Relaxed structures from a DFT study of the recoil ejection of F from the surface of initially bare TiN(100), then modified (added F: 11.2 per nm²)

They can include metastable forms, forms that only their symmetry keeps from distorting, and reference structures, such as a clean host or a free molecule. Many lattices were held, and may come from another functional. Learned potentials proposed many of the starting structures, and made any amorphous part.

A slab (8 F, 32 N and 32 Ti atoms), relaxed in r2SCAN with the first 32 atoms held:
72
Lattice="8.4487 0 0 0 8.4487 0 0 0 22.3" pbc="T T F"
N 0 0 2
Ti 2.112 0 2
N 4.224 0 2
Ti 6.337 0 2
Ti 0 2.112 2
N 2.112 2.112 2
Ti 4.224 2.112 2
N 6.337 2.112 2
N 0 4.224 2
Ti 2.112 4.224 2
N 4.224 4.224 2
Ti 6.337 4.224 2
Ti 0 6.337 2
N 2.112 6.337 2
Ti 4.224 6.337 2
N 6.337 6.337 2
Ti 0 0 4.112
N 2.112 0 4.112
Ti 4.224 0 4.112
N 6.337 0 4.112
N 0 2.112 4.112
Ti 2.112 2.112 4.112
N 4.224 2.112 4.112
Ti 6.337 2.112 4.112
Ti 0 4.224 4.112
N 2.112 4.224 4.112
Ti 4.224 4.224 4.112
N 6.337 4.224 4.112
N 0 6.337 4.112
Ti 2.112 6.337 4.112
N 4.224 6.337 4.112
Ti 6.337 6.337 4.112
N 0 0 6.277
Ti 2.112 0 6.253
N 4.224 0 6.277
Ti 6.337 0 6.253
Ti 0 2.112 6.253
N 2.112 2.112 6.277
Ti 4.224 2.112 6.253
N 6.337 2.112 6.277
N 0 4.224 6.277
Ti 2.112 4.224 6.253
N 4.224 4.224 6.277
Ti 6.337 4.224 6.253
Ti 0 6.336 6.253
N 2.112 6.337 6.277
Ti 4.224 6.336 6.253
N 6.337 6.337 6.277
N 2.112 0.001 8.308
N 6.336 0.001 8.308
N 0 2.112 8.308
N 4.224 2.112 8.308
N 2.112 4.225 8.308
N 6.337 4.225 8.308
N 0 6.337 8.308
N 4.224 6.337 8.308
Ti 0 0 8.596
Ti 4.225 0 8.596
Ti 2.112 2.112 8.597
Ti 6.337 2.113 8.597
Ti 0 4.225 8.596
Ti 4.224 4.224 8.596
Ti 2.112 6.337 8.597
Ti 6.336 6.337 8.597
F 0 -0.001 10.352
F 4.225 -0.001 10.352
F 2.112 2.116 10.352
F 6.336 2.116 10.352
F 0 4.224 10.352
F 4.224 4.224 10.352
F 2.112 6.34 10.353
F 6.336 6.34 10.352
